Relaxed structures: Au(001) on TaN-ended Ta2N(10−11) (ε-Fe2N structure)

The metal film is strained to fit the substrate, and the learned potential PET-MAD placed it. DFT then relaxed the substrate's upper half and the film's two nearest planes, with the rest of the film rigid.

The substrate's slab alone (36 N and 72 Ta atoms), relaxed in r2SCAN+rVV10:
108
Lattice="-9.1474 -4.9132 0 10.5718 -9.8264 0 0 0 28.6552" pbc="T T F"
Ta 1.216 -13.109 5.5
Ta -4.07 -8.196 5.5
Ta 3.146 -8.196 5.5
Ta -2.14 -3.283 5.5
Ta 0.526 -7.703 5.998
Ta 7.742 -7.703 5.998
Ta -4.76 -2.789 5.998
Ta 2.456 -2.789 5.998
Ta 3.503 -10.792 6.497
Ta -1.783 -5.879 6.497
Ta 5.434 -5.879 6.497
Ta 0.148 -0.966 6.497
N -1.655 -10.675 6.634
N 5.561 -10.675 6.634
N -6.941 -5.761 6.634
N 0.276 -5.761 6.634
Ta 0.439 -10.612 6.986
Ta 7.656 -10.612 6.986
Ta -4.847 -5.699 6.986
Ta 2.37 -5.699 6.986
N 1.936 -12.081 7.172
N -3.35 -7.167 7.172
N 3.867 -7.167 7.172
N -1.419 -2.254 7.172
Ta 3.388 -13.643 7.468
Ta -1.898 -8.73 7.468
Ta 5.319 -8.73 7.468
Ta 0.033 -3.817 7.468
N 0.245 -8.614 7.834
N 7.462 -8.614 7.834
N -5.041 -3.701 7.834
N 2.176 -3.701 7.834
Ta 0.462 -13.416 8.128
Ta -4.824 -8.503 8.128
Ta 2.393 -8.503 8.128
Ta -2.893 -3.59 8.128
Ta -1.878 -11.567 8.697
Ta 5.338 -11.567 8.697
Ta -7.164 -6.654 8.697
Ta 0.053 -6.654 8.697
Ta 2.388 -11.347 9.16
Ta -2.898 -6.433 9.16
Ta 4.319 -6.433 9.16
Ta -0.967 -1.52 9.16
Ta 0.046 -9.472 9.782
Ta 7.263 -9.472 9.782
Ta -5.24 -4.559 9.782
Ta 1.977 -4.559 9.782
N 2.184 -9.366 10.05
N 9.401 -9.366 10.05
N -3.102 -4.453 10.05
N 4.115 -4.453 10.05
Ta 2.405 -14.17 10.294
Ta -2.881 -9.257 10.294
Ta 4.336 -9.257 10.294
Ta -0.95 -4.344 10.294
N -1.411 -10.788 10.627
N 5.806 -10.788 10.627
N -6.697 -5.875 10.627
N 0.52 -5.875 10.627
Ta 0.039 -12.321 10.945
Ta -5.247 -7.408 10.945
Ta 1.97 -7.408 10.945
Ta -3.316 -2.494 10.945
N 2.168 -12.243 11.16
N -3.118 -7.33 11.16
N 4.099 -7.33 11.16
N -1.187 -2.416 11.16
Ta 4.302 -12.097 11.401
Ta -0.983 -7.183 11.401
Ta 6.233 -7.183 11.401
Ta 0.947 -2.27 11.401
Ta 2.02 -10.283 11.96
Ta 9.237 -10.283 11.96
Ta -3.266 -5.37 11.96
Ta 3.951 -5.37 11.96
Ta -1.091 -9.997 12.6
Ta 6.125 -9.997 12.6
Ta -6.377 -5.084 12.6
Ta 0.839 -5.084 12.6
Ta 1.96 -13.09 13.153
Ta -3.325 -8.177 13.153
Ta 3.891 -8.177 13.153
Ta -1.395 -3.264 13.153
N 4.094 -12.978 13.431
N -1.192 -8.065 13.431
N 6.025 -8.065 13.431
N 0.739 -3.151 13.431
Ta 0.944 -8.062 13.544
Ta 8.16 -8.062 13.544
Ta -4.343 -3.149 13.544
Ta 2.874 -3.149 13.544
N 2.496 -9.532 14.004
N 9.713 -9.532 14.004
N -2.79 -4.619 14.004
N 4.427 -4.619 14.004
Ta 3.989 -11.053 14.088
Ta -1.297 -6.14 14.088
Ta 5.92 -6.14 14.088
Ta 0.634 -1.227 14.088
Ta 0.867 -10.839 14.406
Ta 8.084 -10.839 14.406
Ta -4.419 -5.926 14.406
Ta 2.798 -5.926 14.406
N -1.176 -11.156 14.549
N 6.04 -11.156 14.549
N -6.462 -6.243 14.549
N 0.755 -6.243 14.549

The strained film alone (68 Au atoms), relaxed in r2SCAN+rVV10:
68
Lattice="-9.1474 -4.9132 0 10.5718 -9.8264 0 0 0 28.6552" pbc="T T F"
Au 1.79 -12.789 16.831
Au 7.792 -10.477 16.831
Au 4.934 -10.188 16.831
Au 2.076 -9.899 16.831
Au -0.782 -9.61 16.831
Au -3.64 -9.321 16.831
Au 8.079 -7.587 16.831
Au 5.221 -7.298 16.831
Au 2.363 -7.009 16.831
Au -0.495 -6.72 16.831
Au -3.353 -6.431 16.831
Au -6.211 -6.142 16.831
Au 2.65 -4.119 16.831
Au -0.208 -3.83 16.831
Au -3.066 -3.541 16.831
Au -5.924 -3.252 16.831
Au 0.078 -0.94 16.831
Au 6.223 -11.775 18.867
Au 3.365 -11.486 18.867
Au 0.507 -11.197 18.867
Au -2.351 -10.908 18.867
Au 9.367 -9.174 18.867
Au 6.509 -8.885 18.866
Au 3.651 -8.596 18.867
Au 0.793 -8.307 18.867
Au -2.065 -8.018 18.867
Au -4.923 -7.729 18.867
Au 3.938 -5.705 18.867
Au 1.08 -5.416 18.867
Au -1.778 -5.127 18.867
Au -4.636 -4.838 18.867
Au -7.494 -4.549 18.867
Au 1.367 -2.526 18.867
Au -1.491 -2.237 18.867
Au 1.798 -12.779 20.929
Au 7.801 -10.467 20.929
Au 4.943 -10.178 20.929
Au 2.085 -9.889 20.929
Au -0.773 -9.6 20.929
Au -3.631 -9.311 20.929
Au 8.088 -7.577 20.929
Au 5.23 -7.288 20.929
Au 2.372 -6.999 20.929
Au -0.486 -6.71 20.929
Au -3.344 -6.421 20.929
Au -6.202 -6.132 20.929
Au 2.658 -4.109 20.929
Au -0.2 -3.82 20.929
Au -3.058 -3.531 20.929
Au -5.916 -3.242 20.929
Au 0.087 -0.93 20.929
Au 6.229 -11.768 22.979
Au 3.371 -11.479 22.979
Au 0.513 -11.19 22.979
Au -2.345 -10.901 22.979
Au 9.373 -9.167 22.979
Au 6.515 -8.878 22.979
Au 3.657 -8.589 22.979
Au 0.799 -8.3 22.979
Au -2.059 -8.011 22.979
Au -4.917 -7.722 22.979
Au 3.944 -5.699 22.979
Au 1.086 -5.41 22.979
Au -1.772 -5.121 22.979
Au -4.63 -4.832 22.979
Au -7.488 -4.543 22.979
Au 1.373 -2.52 22.979
Au -1.485 -2.231 22.979
